Relaxed structures from a DFT study of P substituting for Al at the Σ3 (111)[1-10] symmetric tilt grain boundary in CsCl-type IrAl

They can include metastable forms and reference structures, such as a clean host or a free molecule. Learned potentials proposed many of the starting structures, and made any amorphous part.

A periodic cell (Al63Ir64P), relaxed in r2SCAN:
128
Lattice="11.9744 0 0 0 11.9744 0 0 0 11.9744" pbc="T T T"
Ir 0.021 0.022 0.022
Ir 2.97 0.022 0.023
Ir 5.985 -0.001 0
Ir 8.981 -0.001 0
Ir 0.021 2.971 0.022
Ir 2.97 2.971 0.023
Ir 5.985 2.994 0
Ir 8.981 2.994 0
Ir 2.993 5.986 0
Ir 5.985 5.985 0
Ir 8.981 5.986 0.001
Ir 11.973 5.986 0
Ir 2.993 8.982 0
Ir 5.985 8.982 0.001
Ir 8.981 8.982 0.001
Ir 11.973 8.983 0
P 1.496 1.497 1.498
Al 4.529 1.497 1.497
Al 7.483 1.497 1.497
Al 10.437 1.497 1.497
Al 1.496 4.531 1.497
Al 4.488 4.489 1.497
Al 7.483 4.491 1.497
Al 10.478 4.489 1.497
Al 1.496 7.484 1.497
Al 4.49 7.484 1.497
Al 7.483 7.484 1.497
Al 10.476 7.484 1.497
Al 1.496 10.437 1.497
Al 4.488 10.479 1.498
Al 7.483 10.477 1.497
Al 10.478 10.479 1.497
Ir 0.022 0.022 2.972
Ir 2.971 0.022 2.972
Ir 5.985 -0.001 2.995
Ir 8.981 -0.001 2.994
Ir 0.022 2.971 2.971
Ir 2.971 2.971 2.972
Ir 5.985 2.994 2.995
Ir 8.981 2.994 2.995
Ir 2.993 5.985 2.995
Ir 5.985 5.986 2.994
Ir 8.981 5.986 2.994
Ir 11.973 5.986 2.995
Ir 2.993 8.982 2.995
Ir 5.985 8.982 2.994
Ir 8.981 8.982 2.994
Ir 11.973 8.982 2.995
Al 1.496 1.497 4.531
Al 4.488 1.497 4.49
Al 7.483 1.497 4.492
Al 10.478 1.497 4.489
Al 1.496 4.489 4.489
Al 4.482 4.483 4.484
Al 7.483 4.492 4.493
Al 10.484 4.483 4.483
Al 1.496 7.484 4.492
Al 4.491 7.484 4.493
Al 7.483 7.484 4.49
Al 10.475 7.484 4.492
Al 1.496 10.479 4.489
Al 4.482 10.485 4.483
Al 7.483 10.476 4.493
Al 10.484 10.485 4.483
Ir 2.993 -0.001 5.987
Ir 5.984 0 5.986
Ir 8.982 0 5.986
Ir 11.973 -0.001 5.986
Ir 2.993 2.994 5.986
Ir 5.984 2.994 5.986
Ir 8.982 2.994 5.986
Ir 11.973 2.994 5.986
Ir -0.001 5.986 5.986
Ir 2.993 5.985 5.986
Ir 5.986 5.986 5.987
Ir 8.981 5.986 5.987
Ir -0.001 8.983 5.986
Ir 2.993 8.982 5.986
Ir 5.985 8.982 5.987
Ir 8.981 8.982 5.987
Al 1.496 1.497 7.484
Al 4.49 1.497 7.485
Al 7.483 1.497 7.485
Al 10.476 1.497 7.484
Al 1.496 4.491 7.485
Al 4.491 4.492 7.484
Al 7.483 4.49 7.485
Al 10.475 4.492 7.485
Al 1.496 7.484 7.484
Al 4.489 7.484 7.485
Al 7.483 7.484 7.485
Al 10.477 7.484 7.484
Al 1.496 10.477 7.484
Al 4.491 10.476 7.484
Al 7.483 10.478 7.484
Al 10.475 10.476 7.484
Ir 2.993 -0.001 8.983
Ir 5.984 0 8.983
Ir 8.982 0 8.983
Ir 11.973 -0.001 8.983
Ir 2.993 2.994 8.983
Ir 5.984 2.994 8.983
Ir 8.981 2.994 8.983
Ir 11.973 2.994 8.983
Ir -0.001 5.986 8.983
Ir 2.993 5.985 8.983
Ir 5.985 5.986 8.982
Ir 8.981 5.986 8.982
Ir -0.001 8.983 8.983
Ir 2.993 8.982 8.983
Ir 5.985 8.982 8.982
Ir 8.981 8.981 8.982
Al 1.496 1.497 10.438
Al 4.488 1.497 10.48
Al 7.483 1.497 10.477
Al 10.478 1.497 10.479
Al 1.496 4.489 10.48
Al 4.482 4.483 10.486
Al 7.483 4.492 10.476
Al 10.484 4.483 10.486
Al 1.496 7.484 10.477
Al 4.491 7.484 10.477
Al 7.483 7.484 10.478
Al 10.475 7.484 10.476
Al 1.496 10.479 10.48
Al 4.482 10.485 10.486
Al 7.483 10.476 10.476
Al 10.484 10.485 10.485

A periodic cell (Al63Ir64P), relaxed in r2SCAN with the first 20 atoms held:
128
Lattice="8.4672 0 0 4.2336 7.3328 0 0 0 28.9184" pbc="T T T"
Al 3.175 0.611 0
Al 7.409 0.611 0
Al 5.292 4.277 0
Al 9.526 4.277 0
Ir 3.175 3.055 1.289
Ir 7.409 3.055 1.289
Ir 5.292 6.722 1.289
Ir 9.526 6.722 1.289
Al 1.058 1.833 1.959
Al 5.292 1.833 1.959
Al 3.175 5.5 1.959
Al 7.409 5.5 1.959
Al 1.058 1.833 26.959
Al 5.292 1.833 26.959
Al 3.175 5.5 26.959
Al 7.409 5.5 26.959
Ir 3.175 3.055 27.63
Ir 7.409 3.055 27.63
Ir 5.292 6.722 27.63
Ir 9.526 6.722 27.63
Ir 3.175 0.611 2.965
Ir 7.409 0.611 2.965
Ir 5.292 4.278 2.964
Ir 9.525 4.278 2.964
Al 3.176 3.056 3.781
Al 7.41 3.056 3.782
Al 5.293 6.723 3.782
Al 9.526 6.722 3.784
Ir 1.059 1.834 4.658
Ir 5.293 1.836 4.655
Ir 3.177 5.5 4.655
Ir 7.408 5.5 4.654
Al 3.178 0.611 5.483
Al 7.409 0.612 5.484
Al 5.293 4.279 5.486
Al 9.527 4.28 5.483
Ir 3.177 3.057 6.37
Ir 7.41 3.057 6.37
Ir 5.294 6.723 6.37
Ir 9.527 6.723 6.367
Al 1.06 1.835 7.232
Al 5.294 1.833 7.222
Al 7.412 5.502 7.222
Al 11.643 5.502 7.222
Ir 3.188 0.607 8.066
Ir 7.401 0.607 8.066
Ir 5.294 4.279 8.081
Ir 9.528 4.291 8.066
Al 3.174 3.055 8.949
Al 7.415 3.055 8.948
Al 5.295 6.728 8.948
Al 9.529 6.724 8.995
Ir 1.061 1.835 9.754
Ir 5.295 1.822 9.795
Ir 7.423 5.509 9.794
Ir 11.634 5.508 9.795
Al 3.187 0.609 10.64
Al 7.405 0.609 10.64
Al 9.529 4.289 10.64
Al 5.295 4.28 10.684
Ir 3.178 3.057 11.435
Ir 7.413 3.057 11.435
Ir 5.296 6.726 11.435
Ir 9.531 6.725 11.643
Al 5.295 1.844 12.493
Al 3.186 5.497 12.493
Al 7.405 5.497 12.495
P 1.064 1.836 12.96
Ir 3.001 0.716 13.117
Ir 7.593 0.718 13.121
Ir 9.529 4.074 13.117
Ir 5.295 4.28 13.176
Al 9.526 6.722 14.468
Al 3.244 3.095 14.56
Al 7.354 3.099 14.562
Al 5.303 6.651 14.563
Ir 7.387 0.598 15.749
Ir 3.203 0.599 15.751
Ir 5.298 4.28 15.791
Ir 9.53 4.306 15.751
Al 1.062 1.835 16.435
Al 5.296 1.821 16.431
Al 7.426 5.509 16.432
Al 11.634 5.508 16.431
Ir 3.179 3.057 17.43
Ir 7.413 3.057 17.43
Ir 5.296 6.724 17.43
Ir 9.531 6.724 17.454
Al 3.178 0.614 18.246
Al 7.415 0.614 18.245
Al 9.53 4.277 18.245
Al 5.296 4.279 18.27
Ir 1.062 1.834 19.128
Ir 5.296 1.836 19.131
Ir 3.18 5.5 19.131
Ir 7.412 5.5 19.131
Al 3.178 3.056 19.957
Al 7.413 3.056 19.957
Al 5.295 6.724 19.957
Al 9.529 6.723 19.962
Ir 3.177 0.612 20.843
Ir 7.412 0.612 20.843
Ir 5.295 4.279 20.849
Ir 9.528 4.278 20.843
Al 1.061 1.834 21.695
Al 5.295 1.834 21.696
Al 3.177 5.501 21.696
Al 7.412 5.501 21.696
Ir 3.177 3.056 22.547
Ir 7.411 3.056 22.547
Ir 5.294 6.723 22.547
Ir 9.528 6.722 22.548
Al 3.177 0.612 23.432
Al 7.411 0.612 23.432
Al 5.294 4.278 23.434
Al 9.527 4.278 23.432
Ir 1.06 1.833 24.262
Ir 5.293 1.833 24.262
Ir 3.176 5.5 24.262
Ir 7.41 5.5 24.262
Al 3.176 3.056 25.136
Al 7.41 3.055 25.136
Al 5.293 6.722 25.136
Al 9.526 6.722 25.137
Ir 3.175 0.611 25.953
Ir 7.409 0.611 25.952
Ir 5.292 4.277 25.953
Ir 9.526 4.277 25.953

A periodic cell (Al63Ir64P), relaxed in r2SCAN with the first 20 atoms held:
128
Lattice="8.4672 0 0 4.2336 7.3328 0 0 0 28.9184" pbc="T T T"
Al 3.175 0.611 0
Al 7.409 0.611 0
Al 5.292 4.277 0
Al 9.526 4.277 0
Ir 3.175 3.055 1.289
Ir 7.409 3.055 1.289
Ir 5.292 6.722 1.289
Ir 9.526 6.722 1.289
Al 1.058 1.833 1.959
Al 5.292 1.833 1.959
Al 3.175 5.5 1.959
Al 7.409 5.5 1.959
Al 1.058 1.833 26.959
Al 5.292 1.833 26.959
Al 3.175 5.5 26.959
Al 7.409 5.5 26.959
Ir 3.175 3.055 27.63
Ir 7.409 3.055 27.63
Ir 5.292 6.722 27.63
Ir 9.526 6.722 27.63
Ir 3.175 0.587 2.966
Ir 7.409 0.587 2.969
Ir 5.292 4.254 2.968
Ir 9.525 4.255 2.967
Al 3.176 3.02 3.78
Al 7.41 3.02 3.783
Al 5.293 6.686 3.783
Al 9.526 6.686 3.784
Ir 1.059 1.787 4.657
Ir 5.293 1.786 4.657
Ir 3.176 5.453 4.66
Ir 7.41 5.452 4.66
Al 3.177 0.551 5.482
Al 7.41 0.552 5.49
Al 5.295 4.219 5.487
Al 9.526 4.219 5.487
Ir 3.177 2.983 6.369
Ir 7.411 2.985 6.374
Ir 5.296 6.651 6.375
Ir 9.526 6.651 6.375
Al 1.056 1.75 7.22
Al 5.299 1.75 7.22
Al 3.178 5.419 7.223
Al 7.411 5.414 7.231
Ir 3.178 0.515 8.073
Ir 7.412 0.516 8.081
Ir 5.297 4.183 8.078
Ir 9.527 4.183 8.078
Al 3.179 2.95 8.933
Al 7.412 2.951 8.971
Al 5.293 6.61 8.97
Al 9.532 6.61 8.97
Ir 1.053 1.716 9.789
Ir 5.305 1.716 9.789
Ir 3.179 5.379 9.789
Ir 7.412 5.376 9.805
Al 3.18 0.472 10.632
Al 7.413 0.474 10.678
Al 5.297 4.149 10.686
Al 9.529 4.149 10.685
Ir 3.18 2.911 11.436
Ir 7.413 2.941 11.527
Ir 5.303 6.556 11.506
Ir 9.524 6.556 11.505
Al 1.035 1.645 12.449
Al 5.324 1.645 12.446
Al 3.179 5.401 12.465
Al 7.414 5.304 12.586
Ir 3.18 0.433 13.091
Ir 7.413 0.461 13.182
Ir 5.141 3.994 13.208
Ir 9.687 3.994 13.207
P 3.183 2.679 14.014
Al 7.417 3.051 14.501
Al 5.337 6.756 14.482
Al 9.497 6.753 14.479
Ir 3.18 0.949 15.744
Ir 7.413 0.726 15.756
Ir 5.413 4.476 15.754
Ir 9.414 4.474 15.755
Al 11.647 5.568 16.369
Al 7.413 5.733 16.409
Al 5.32 2.003 16.452
Al 9.506 2.002 16.452
Ir 5.29 6.871 17.424
Ir 9.536 6.87 17.424
Ir 3.179 3.219 17.475
Ir 7.413 3.188 17.457
Al 3.18 0.747 18.237
Al 5.294 4.416 18.249
Al 9.531 4.416 18.25
Al 7.413 0.747 18.257
Ir 9.529 1.95 19.142
Ir 5.296 1.95 19.142
Ir 7.412 5.623 19.122
Ir 11.646 5.631 19.129
Al 3.178 3.169 19.961
Al 7.412 3.164 19.962
Al 5.296 6.833 19.952
Al 9.529 6.833 19.951
Ir 3.178 0.708 20.843
Ir 5.296 4.376 20.845
Ir 9.527 4.377 20.845
Ir 7.412 0.707 20.851
Al 5.294 1.918 21.698
Al 9.529 1.918 21.698
Al 7.411 5.587 21.692
Al 11.645 5.587 21.691
Ir 3.178 3.13 22.548
Ir 7.411 3.13 22.55
Ir 5.295 6.794 22.548
Ir 9.527 6.794 22.548
Al 3.177 0.671 23.43
Al 7.411 0.671 23.432
Al 5.294 4.339 23.432
Al 9.527 4.339 23.432
Ir 5.293 1.882 24.263
Ir 9.527 1.882 24.263
Ir 7.41 5.548 24.262
Ir 11.644 5.548 24.261
Al 3.176 3.092 25.136
Al 7.41 3.093 25.136
Al 5.294 6.758 25.136
Al 9.527 6.758 25.135
Ir 3.176 0.636 25.953
Ir 7.409 0.635 25.953
Ir 5.292 4.302 25.953
Ir 9.526 4.302 25.953

A slab (Al63Ir64P), relaxed in r2SCAN with the first 20 atoms held:
128
Lattice="8.4672 0 0 4.2336 7.3328 0 0 0 40.12" pbc="T T F"
Al 5.289 1.839 17.598
Al 9.523 1.839 17.598
Al 7.406 5.506 17.598
Al 11.639 5.506 17.598
Ir 3.172 3.061 18.259
Ir 7.406 3.061 18.259
Ir 5.289 6.728 18.259
Ir 9.523 6.728 18.259
Al 3.172 0.617 19.563
Al 7.406 0.617 19.563
Al 5.289 4.283 19.563
Al 9.523 4.283 19.563
Ir 3.172 3.061 20.841
Ir 7.406 3.061 20.841
Ir 5.289 6.728 20.841
Ir 9.523 6.728 20.841
Al 5.289 1.839 21.519
Al 9.523 1.839 21.519
Al 7.406 5.506 21.519
Al 11.639 5.506 21.519
P 5.288 1.839 6.196
Ir 3.375 0.736 6.517
Ir 7.202 0.736 6.517
Ir 5.288 4.046 6.516
Ir 9.522 4.284 6.467
Al 1.055 1.817 7.057
Al 3.191 5.517 7.06
Al 7.387 5.517 7.06
Ir 5.289 6.727 7.961
Ir 3.17 3.062 8.088
Ir 7.407 3.062 8.088
Ir 9.522 6.726 8.087
Al 3.175 0.619 8.907
Al 7.402 0.619 8.907
Al 5.288 4.279 8.906
Al 9.522 4.284 8.85
Ir 5.289 1.839 9.794
Ir 9.522 1.841 9.761
Ir 7.407 5.505 9.761
Ir 11.638 5.505 9.761
Al 5.289 6.728 10.525
Al 3.174 3.06 10.576
Al 7.403 3.06 10.576
Al 9.522 6.73 10.575
Ir 3.161 0.611 11.488
Ir 7.416 0.611 11.488
Ir 5.289 4.296 11.488
Ir 9.522 4.284 11.482
Al 5.289 1.84 12.307
Al 9.522 1.841 12.32
Al 7.406 5.505 12.321
Al 11.638 5.505 12.321
Ir 3.173 3.061 13.181
Ir 7.404 3.061 13.181
Ir 5.289 6.728 13.179
Ir 9.522 6.73 13.181
Al 3.171 0.617 14.063
Al 7.407 0.617 14.063
Al 5.289 4.285 14.063
Al 9.522 4.284 14.059
Ir 5.289 1.84 14.892
Ir 9.522 1.841 14.895
Ir 7.407 5.506 14.895
Ir 11.638 5.506 14.895
Al 3.173 3.061 15.764
Al 7.405 3.061 15.764
Al 5.289 6.728 15.76
Al 9.523 6.729 15.764
Ir 3.172 0.618 16.585
Ir 7.406 0.618 16.585
Ir 5.289 4.285 16.585
Ir 9.523 4.284 16.584
Ir 3.173 0.617 22.522
Ir 7.406 0.617 22.522
Ir 5.289 4.283 22.521
Ir 9.523 4.283 22.522
Al 3.172 3.059 23.339
Al 7.406 3.059 23.339
Al 5.289 6.726 23.339
Al 9.523 6.726 23.339
Ir 5.289 1.837 24.214
Ir 9.523 1.837 24.214
Ir 7.406 5.504 24.214
Ir 11.64 5.504 24.214
Al 3.172 0.614 25.048
Al 7.406 0.614 25.048
Al 5.289 4.281 25.048
Al 9.523 4.281 25.048
Ir 3.172 3.058 25.925
Ir 7.406 3.058 25.925
Ir 5.289 6.724 25.925
Ir 9.523 6.724 25.925
Al 5.289 1.835 26.792
Al 9.523 1.835 26.792
Al 7.406 5.502 26.792
Al 11.64 5.502 26.792
Ir 3.172 0.612 27.633
Ir 7.406 0.612 27.633
Ir 5.289 4.279 27.633
Ir 9.523 4.279 27.633
Al 3.173 3.056 28.511
Al 7.406 3.056 28.511
Al 5.289 6.723 28.511
Al 9.523 6.723 28.511
Ir 5.289 1.833 29.348
Ir 9.523 1.833 29.348
Ir 7.406 5.499 29.348
Ir 11.64 5.499 29.348
Al 3.173 0.612 30.261
Al 7.406 0.612 30.261
Al 5.289 4.278 30.261
Al 9.523 4.278 30.261
Ir 3.173 3.055 31.019
Ir 7.406 3.055 31.019
Ir 5.289 6.722 31.019
Ir 9.523 6.722 31.019
Al 5.289 1.835 32.159
Al 9.523 1.835 32.159
Al 7.406 5.501 32.159
Al 11.64 5.501 32.159
Ir 5.289 4.28 32.75
Ir 3.173 0.613 32.75
Ir 7.406 0.613 32.75
Ir 9.523 4.28 32.75
Al 3.173 3.054 33.625
Al 7.406 3.054 33.625
Al 5.289 6.72 33.625
Al 9.523 6.72 33.625

A slab (Al63Ir64P), relaxed in r2SCAN with the first 20 atoms held:
128
Lattice="8.4672 0 0 4.2336 7.3328 0 0 0 40.12" pbc="T T F"
Al 5.289 1.839 17.598
Al 9.523 1.839 17.598
Al 7.406 5.506 17.598
Al 11.639 5.506 17.598
Ir 3.172 3.061 18.259
Ir 7.406 3.061 18.259
Ir 5.289 6.728 18.259
Ir 9.523 6.728 18.259
Al 3.172 0.617 19.563
Al 7.406 0.617 19.563
Al 5.289 4.283 19.563
Al 9.523 4.283 19.563
Ir 3.172 3.061 20.841
Ir 7.406 3.061 20.841
Ir 5.289 6.728 20.841
Ir 9.523 6.728 20.841
Al 5.289 1.839 21.519
Al 9.523 1.839 21.519
Al 7.406 5.506 21.519
Al 11.639 5.506 21.519
Ir 3.172 0.619 6.494
Ir 7.406 0.619 6.494
Ir 5.289 4.285 6.494
Ir 9.522 4.285 6.494
Al 5.289 1.84 7.07
Al 9.522 1.84 7.07
Al 7.405 5.506 7.07
Al 11.639 5.506 7.07
Ir 3.172 3.062 8.055
Ir 7.406 3.062 8.055
Ir 5.289 6.728 8.055
Ir 9.522 6.728 8.055
Al 3.172 0.617 8.882
Al 7.406 0.617 8.882
Al 5.289 4.283 8.882
Al 9.522 4.283 8.882
Ir 5.289 1.839 9.762
Ir 9.522 1.839 9.762
Ir 7.406 5.506 9.762
Ir 11.639 5.506 9.762
Al 3.172 3.061 10.568
Al 7.406 3.061 10.568
Al 5.289 6.727 10.568
Al 9.522 6.727 10.568
Ir 3.172 0.617 11.48
Ir 7.406 0.617 11.48
Ir 5.289 4.283 11.48
Ir 9.522 4.283 11.48
Al 5.289 1.839 12.322
Al 9.522 1.839 12.322
Al 7.406 5.505 12.322
Al 11.639 5.505 12.322
Ir 3.172 3.061 13.176
Ir 7.406 3.061 13.176
Ir 5.289 6.727 13.176
Ir 9.523 6.727 13.176
Al 3.172 0.617 14.061
Al 7.406 0.617 14.061
Al 5.289 4.283 14.062
Al 9.523 4.283 14.062
Ir 5.289 1.839 14.891
Ir 9.523 1.839 14.891
Ir 7.406 5.505 14.891
Ir 11.639 5.506 14.891
Al 3.172 3.061 15.764
Al 7.406 3.061 15.764
Al 5.289 6.727 15.764
Al 9.523 6.727 15.764
Ir 3.172 0.617 16.582
Ir 7.406 0.618 16.582
Ir 5.289 4.284 16.583
Ir 9.523 4.284 16.583
Ir 3.172 0.616 22.523
Ir 7.406 0.617 22.524
Ir 5.289 4.283 22.523
Ir 9.522 4.283 22.523
Al 3.172 3.059 23.338
Al 7.406 3.059 23.338
Al 5.289 6.725 23.338
Al 9.523 6.725 23.338
Ir 5.289 1.837 24.217
Ir 9.522 1.837 24.217
Ir 7.406 5.503 24.219
Ir 11.639 5.504 24.217
Al 3.172 0.615 25.046
Al 7.406 0.614 25.049
Al 5.288 4.28 25.046
Al 9.523 4.28 25.046
Ir 3.172 3.057 25.929
Ir 7.406 3.058 25.931
Ir 5.29 6.723 25.931
Ir 9.522 6.723 25.931
Al 5.29 1.834 26.787
Al 9.522 1.834 26.787
Al 7.406 5.5 26.792
Al 11.639 5.501 26.787
Ir 3.172 0.613 27.638
Ir 7.406 0.611 27.645
Ir 5.287 4.276 27.638
Ir 9.524 4.276 27.638
Al 3.172 3.054 28.508
Al 7.406 3.056 28.508
Al 5.29 6.72 28.509
Al 9.521 6.72 28.509
Ir 5.29 1.83 29.357
Ir 9.522 1.83 29.357
Ir 7.406 5.498 29.355
Ir 11.639 5.498 29.358
Al 3.172 0.608 30.252
Al 7.406 0.609 30.27
Al 5.29 4.276 30.252
Al 9.522 4.276 30.252
Ir 7.406 3.067 31.035
Ir 5.301 6.712 31.037
Ir 9.51 6.712 31.037
Ir 3.172 3.052 31.065
Al 5.318 1.816 32.098
Al 9.493 1.816 32.098
Al 11.639 5.533 32.103
Al 7.406 5.497 32.227
Ir 3.172 0.67 32.75
Ir 5.234 4.246 32.748
Ir 9.577 4.246 32.748
Ir 7.406 0.611 32.779
P 3.172 3.049 33.493
Al 7.406 3.061 33.609
Al 5.298 6.71 33.612
Al 9.513 6.71 33.612
